Relaxed surfaces of HgBrCl (Pmmn)

Miller indices refer to the conventional cell with roughly a = 4.0 Å, b = 4.0 Å, c = 11.2 Å. A slab's termination, or an adsorbate's site, needn't be the most stable one. Unless it was free, the lattice is the bulk crystal's, which may come from another functional.

A (001) slab (4 Br, 4 Cl and 4 Hg atoms), relaxed in r2SCAN+rVV10:
12
Lattice="4.1321 0 0 0 4.2134 0 0 0 32.2649" pbc="T T F"
Br 1.033 3.16 7.036
Hg 1.033 1.053 8.638
Cl 3.099 1.053 10.085
Cl 1.033 3.16 11.94
Hg 3.099 3.16 13.388
Br 3.099 1.053 14.975
Br 1.033 3.16 17.29
Hg 1.033 1.053 18.877
Cl 3.099 1.053 20.325
Cl 1.033 3.16 22.18
Hg 3.099 3.16 23.627
Br 3.099 1.053 25.229

A (001) slab (6 Br, 6 Cl and 6 Hg atoms), relaxed in r2SCAN+rVV10 with the first 6 atoms held:
18
Lattice="4.1321 0 0 0 4.2134 0 0 0 42.4967" pbc="T T F"
Br 1.033 3.16 17.302
Hg 1.033 1.053 18.865
Cl 3.099 1.053 20.289
Cl 1.033 3.16 22.207
Hg 3.099 3.16 23.632
Br 3.099 1.053 25.195
Br 1.033 3.16 7.036
Hg 1.033 1.053 8.638
Cl 3.099 1.053 10.085
Cl 1.033 3.16 11.94
Hg 3.099 3.16 13.388
Br 3.099 1.053 14.975
Br 1.033 3.16 27.521
Hg 1.033 1.053 29.108
Cl 3.099 1.053 30.556
Cl 1.033 3.16 32.411
Hg 3.099 3.16 33.859
Br 3.099 1.053 35.46
